Relaxed point defects in PAs2B3 (Cc)

Each is one defect in a periodic cell, named by the atoms that it adds and removes. Nearby atoms may have rearranged, and its site needn't be the most stable one. Unless it was free, the lattice is the bulk crystal's, which may come from another functional.

One interstitial As atom (As25B36P12, charge +2, atomic moments summing to 0.5 μB), loosely relaxed in r2SCAN:
73
Lattice="0 -9.9705 0 -6.7169 -4.9853 -5.4292 3.8313 0 -10.8501" pbc="T T T"
B -2.975 -14.138 -14.296
B -2.819 -10.786 -14.252
B -2.957 -7.42 -14.285
P -1.893 -5.778 -14.314
P -0.97 -10.762 -13.6
As -0.901 -7.689 -13.488
As -0.863 -3.915 -13.458
B -1.018 -10.72 -11.611
B 1.86 -9.111 -11.571
B -3.923 -5.731 -11.562
B 1.864 -5.729 -11.598
B -3.893 -12.507 -11.505
B -3.786 -9.117 -11.516
B -1.016 -7.545 -11.469
B -0.898 -4.105 -11.455
B 1.849 -2.543 -11.54
As -1.95 -12.404 -10.853
As 0.92 -10.792 -10.884
P -1.943 -9.15 -10.859
As 0.933 -7.429 -10.857
As -1.945 -5.796 -10.906
P 0.961 -4.145 -10.856
B -4.848 -14.161 -8.897
B -1.978 -9.188 -8.89
B 0.913 -4.196 -8.88
B -1.984 -12.367 -8.81
B -4.751 -10.777 -8.826
B 0.91 -10.781 -8.826
B -4.845 -7.394 -8.829
B 0.901 -7.387 -8.809
B -1.878 -5.797 -8.833
P -2.901 -10.763 -8.176
As -0.043 -9.096 -8.153
As -2.898 -7.479 -8.188
P -0.026 -5.778 -8.171
As -2.895 -4.124 -8.187
As -0.047 -2.503 -8.155
As 2.838 -7.426 -8.113
As 2.856 -4.172 -8.134
P 2.682 -0.796 -8.075
B -5.767 -12.43 -6.152
B -2.909 -10.715 -6.199
B -5.766 -5.788 -6.242
B -0.047 -5.73 -6.186
B -5.705 -9.137 -6.126
B 0.048 -9.114 -6.097
B -2.899 -7.552 -6.133
B -2.811 -4.115 -6.131
B -0.049 -2.545 -6.102
As -3.836 -12.408 -5.482
As -0.963 -10.786 -5.462
P -3.848 -9.145 -5.494
As -0.968 -7.441 -5.458
As -3.792 -5.813 -5.545
P -0.973 -4.148 -5.466
P 1.888 -9.123 -5.441
As 1.902 -5.794 -5.445
As 1.894 -2.468 -5.439
B -3.833 -9.272 -3.525
B -3.762 -5.795 -3.456
B -1.008 -4.196 -3.479
B -3.829 -12.278 -3.431
B -0.887 -10.782 -3.406
B -1.016 -7.384 -3.401
As -1.916 -9.124 -2.764
As 0.945 -7.455 -2.759
P 0.961 -0.804 -2.781
P -1.915 -5.776 -2.728
As 0.948 -4.132 -2.75
As -1.902 -2.477 -2.745
As -0.038 -9.098 -0.109
As -0.022 -2.497 -0.096
As -0.006 -5.789 -0.031

P in place of one B atom (As24B35P13, charge +2), loosely relaxed in r2SCAN:
72
Lattice="0 -9.9705 0 -6.7169 -4.9853 -5.4292 3.8313 0 -10.8501" pbc="T T T"
P -2.902 -14.184 -14.299
B -2.807 -10.78 -14.225
B -2.911 -7.428 -14.226
P -0.962 -10.778 -13.564
As -3.841 -9.131 -13.558
As -0.968 -7.501 -13.555
As -0.769 -4.139 -13.496
B -0.998 -10.734 -11.58
B 1.884 -5.753 -11.585
B -3.881 -12.537 -11.461
B -3.776 -9.139 -11.5
B 1.943 -9.139 -11.526
B -1.002 -7.556 -11.501
B -3.881 -5.762 -11.544
B -0.897 -4.151 -11.455
B 1.879 -2.568 -11.506
As 0.954 -10.819 -10.857
P -1.926 -9.157 -10.852
As 0.95 -7.453 -10.858
As -1.924 -12.437 -10.84
As -1.92 -5.833 -10.845
P 0.97 -4.172 -10.841
B -4.83 -14.193 -8.87
B -1.959 -9.206 -8.869
B 0.924 -4.222 -8.862
B -1.971 -12.394 -8.789
B -4.734 -10.799 -8.785
B 0.976 -10.814 -8.796
B -4.832 -7.417 -8.789
B 0.877 -7.407 -8.804
B -1.874 -5.82 -8.787
P -2.884 -10.784 -8.144
As -5.756 -9.135 -8.139
As -0.014 -9.136 -8.129
As -2.887 -7.5 -8.137
As 2.782 -7.347 -8.061
P -0.024 -5.793 -8.145
As -2.883 -4.15 -8.141
As -0.029 -2.528 -8.135
P 2.779 -0.952 -8.074
B -2.911 -10.736 -6.16
B -5.772 -5.779 -6.188
B -0.038 -5.754 -6.159
B -5.774 -12.508 -6.107
B -5.693 -9.137 -6.079
B 0.052 -9.14 -6.072
B -2.916 -7.555 -6.082
B -2.814 -4.154 -6.082
B -0.041 -2.569 -6.079
As -3.831 -12.448 -5.437
As -0.961 -10.813 -5.43
P -3.842 -9.156 -5.438
P 1.902 -9.16 -5.423
As -0.966 -7.459 -5.429
As -3.826 -5.823 -5.437
As 1.909 -5.81 -5.411
P -0.963 -4.173 -5.433
As 1.904 -2.492 -5.408
B -3.878 -9.203 -3.455
B -3.846 -12.358 -3.382
B -0.893 -10.8 -3.372
B -0.988 -7.412 -3.374
B -3.748 -5.852 -3.376
B -0.986 -4.223 -3.449
As -1.925 -9.132 -2.739
As 0.962 -7.492 -2.737
P -1.897 -5.809 -2.723
As -1.897 -2.507 -2.715
P 0.964 -0.826 -2.74
P 0.002 -9.152 -0.202
As 0 -5.819 -0.006
As -0.006 -2.479 -0.004

P in place of one B atom (As24B35P13, charge +1, atomic moments summing to 0.4 μB), loosely relaxed in r2SCAN:
72
Lattice="0 -9.9705 0 -6.7169 -4.9853 -5.4292 3.8313 0 -10.8501" pbc="T T T"
P -2.923 -14.173 -14.313
B -2.814 -10.771 -14.219
B -2.912 -7.421 -14.221
P -0.966 -10.784 -13.567
As -3.84 -9.128 -13.561
As -0.968 -7.503 -13.558
As -0.771 -4.155 -13.499
B -0.996 -10.738 -11.58
B -3.879 -5.76 -11.55
B 1.886 -5.758 -11.582
B -3.773 -9.138 -11.502
B 1.952 -9.143 -11.532
B -0.995 -7.557 -11.501
B -0.894 -4.153 -11.462
B 1.881 -2.571 -11.506
B -3.89 -12.517 -11.447
As 0.959 -10.816 -10.855
P -1.921 -9.158 -10.853
As -1.927 -12.44 -10.842
As -4.808 -10.785 -10.828
As 0.956 -7.462 -10.85
As -1.92 -5.83 -10.847
P 0.969 -4.174 -10.842
As 3.83 -2.479 -10.849
B -4.832 -14.194 -8.875
B -1.955 -9.206 -8.868
B 0.925 -4.222 -8.861
B -1.971 -12.394 -8.788
B -4.737 -10.788 -8.777
B 0.986 -10.816 -8.794
B -4.828 -7.424 -8.799
B 0.874 -7.39 -8.794
B -1.88 -5.813 -8.787
P -2.885 -10.782 -8.143
As -5.758 -9.133 -8.13
As -0.003 -9.132 -8.135
As -2.885 -7.501 -8.139
P -0.031 -5.788 -8.142
As -2.888 -4.149 -8.142
As -0.028 -2.524 -8.134
P 2.788 -0.962 -8.079
As 2.747 -7.272 -8.024
B -2.913 -10.739 -6.158
B -5.767 -5.788 -6.204
B -0.039 -5.752 -6.156
B -5.778 -12.52 -6.112
B -5.703 -9.141 -6.073
B 0.058 -9.139 -6.074
B -2.915 -7.558 -6.083
B -2.817 -4.157 -6.081
B -0.04 -2.57 -6.078
As -3.837 -12.451 -5.434
As -6.713 -10.815 -5.428
As -0.959 -10.812 -5.433
P -3.846 -9.159 -5.436
P 1.911 -9.158 -5.425
As -0.965 -7.461 -5.431
As -3.828 -5.829 -5.436
P -0.966 -4.174 -5.431
As 1.909 -2.492 -5.412
B -3.879 -9.208 -3.455
B -3.85 -12.369 -3.378
B -0.89 -10.803 -3.374
B -0.984 -7.415 -3.374
B -3.746 -5.853 -3.373
B -0.987 -4.224 -3.444
As -1.921 -9.136 -2.742
As 0.963 -7.492 -2.736
P -1.896 -5.814 -2.721
As -1.9 -2.507 -2.715
P 0.969 -0.832 -2.75
P 0.011 -9.173 -0.237

As in place of one B atom (As25B35P12, charge +2), loosely relaxed in r2SCAN:
72
Lattice="0 -9.9705 0 -6.7169 -4.9853 -5.4292 3.8313 0 -10.8501" pbc="T T T"
As -2.895 -14.178 -14.298
B -2.81 -10.771 -14.219
B -2.916 -7.439 -14.22
P -0.961 -10.777 -13.562
As -3.842 -9.132 -13.553
As -0.968 -7.498 -13.553
As -0.712 -4.135 -13.472
B -0.996 -10.734 -11.578
B 1.887 -5.754 -11.583
B -3.887 -12.529 -11.453
B -3.772 -9.14 -11.498
B 1.939 -9.138 -11.544
B -1 -7.556 -11.5
B -3.888 -5.772 -11.536
B 1.88 -2.568 -11.504
B -0.887 -4.151 -11.443
As 0.958 -10.819 -10.857
P -1.922 -9.157 -10.85
As 0.953 -7.453 -10.858
As 3.823 -2.474 -10.852
As -1.924 -12.437 -10.84
As -1.92 -5.833 -10.846
P 0.975 -4.173 -10.831
B -4.827 -14.194 -8.875
B -1.959 -9.207 -8.867
B 0.924 -4.224 -8.857
B -1.976 -12.397 -8.789
B -4.734 -10.794 -8.784
B 0.964 -10.824 -8.793
B -4.832 -7.422 -8.791
B 0.865 -7.401 -8.803
B -1.88 -5.817 -8.789
P -2.884 -10.785 -8.143
As -5.757 -9.134 -8.134
As -0.015 -9.138 -8.13
As -2.887 -7.5 -8.137
P -0.034 -5.791 -8.143
As -2.888 -4.151 -8.14
As -0.039 -2.533 -8.132
P 2.748 -0.998 -8.05
As 2.755 -7.304 -8.042
B -2.914 -10.736 -6.159
B -5.768 -5.782 -6.206
B -0.042 -5.754 -6.157
B -5.771 -12.504 -6.124
B -5.697 -9.135 -6.075
B 0.052 -9.14 -6.075
B -2.918 -7.554 -6.082
B -2.816 -4.154 -6.081
B -0.044 -2.572 -6.077
As -3.83 -12.448 -5.436
As -0.961 -10.813 -5.435
P -3.845 -9.155 -5.438
P 1.901 -9.161 -5.425
As -0.968 -7.46 -5.432
As -3.827 -5.821 -5.436
As 1.906 -5.804 -5.405
P -0.966 -4.174 -5.432
As 1.901 -2.5 -5.404
B -3.879 -9.2 -3.459
B -3.833 -12.352 -3.379
B -0.888 -10.801 -3.378
B -0.982 -7.413 -3.379
B -3.734 -5.854 -3.373
B -0.983 -4.224 -3.448
As -1.926 -9.133 -2.751
P 0.969 -0.829 -2.752
As 0.968 -7.49 -2.746
P -1.887 -5.815 -2.723
As -1.887 -2.502 -2.715
P 0.003 -9.149 -0.269
As 0 -5.821 -0.003

As in place of one B atom (As25B35P12, charge +1, atomic moments summing to 0.5 μB), loosely relaxed in r2SCAN:
72
Lattice="0 -9.9705 0 -6.7169 -4.9853 -5.4292 3.8313 0 -10.8501" pbc="T T T"
As -2.904 -14.171 -14.319
B -2.813 -10.776 -14.216
B -2.921 -7.432 -14.213
P -0.964 -10.783 -13.566
As -3.833 -9.132 -13.558
As -0.97 -7.499 -13.557
As -0.698 -4.145 -13.46
B -0.994 -10.737 -11.579
B 1.94 -9.141 -11.557
B 1.887 -5.757 -11.58
B -3.769 -9.139 -11.5
B -0.997 -7.554 -11.499
B -3.89 -5.776 -11.532
B 1.882 -2.568 -11.503
B -3.893 -12.518 -11.444
B -0.879 -4.152 -11.441
As 0.959 -10.815 -10.854
As 0.955 -7.461 -10.852
As -1.927 -12.44 -10.84
As -4.807 -10.781 -10.826
P -1.92 -9.156 -10.85
As -1.922 -5.83 -10.844
P 0.978 -4.174 -10.826
As 3.828 -2.472 -10.846
B -4.831 -14.193 -8.876
B -1.955 -9.205 -8.866
B 0.93 -4.223 -8.852
B -1.981 -12.397 -8.786
B -4.734 -10.779 -8.785
B 0.968 -10.828 -8.788
B -4.831 -7.43 -8.795
B 0.868 -7.391 -8.795
B -1.883 -5.813 -8.786
As -5.744 -12.467 -8.18
P -2.886 -10.781 -8.143
As -5.759 -9.133 -8.127
As -0.006 -9.134 -8.132
As -2.887 -7.501 -8.137
P -0.036 -5.788 -8.143
As -2.893 -4.15 -8.141
As -0.042 -2.531 -8.134
As 2.74 -7.274 -8.02
P 2.742 -1.016 -8.038
B -2.915 -10.737 -6.157
B -5.766 -5.787 -6.22
B -0.04 -5.751 -6.157
B -5.77 -12.506 -6.139
B -5.708 -9.137 -6.07
B 0.056 -9.139 -6.073
B -2.918 -7.555 -6.081
B -2.819 -4.155 -6.08
B -0.043 -2.572 -6.077
As -3.836 -12.449 -5.432
As -6.714 -10.815 -5.427
As -0.96 -10.813 -5.433
P -3.853 -9.156 -5.439
P 1.908 -9.16 -5.423
As -0.967 -7.46 -5.432
As -3.831 -5.825 -5.433
P -0.968 -4.173 -5.431
As 1.906 -2.503 -5.4
B -3.887 -9.203 -3.464
B -3.832 -12.362 -3.373
B -0.884 -10.799 -3.376
B -0.978 -7.416 -3.378
B -3.732 -5.854 -3.368
B -0.986 -4.223 -3.445
As -1.932 -9.135 -2.757
P 0.974 -0.834 -2.756
P -1.888 -5.818 -2.721
As -1.887 -2.498 -2.716
P 0.006 -9.155 -0.35
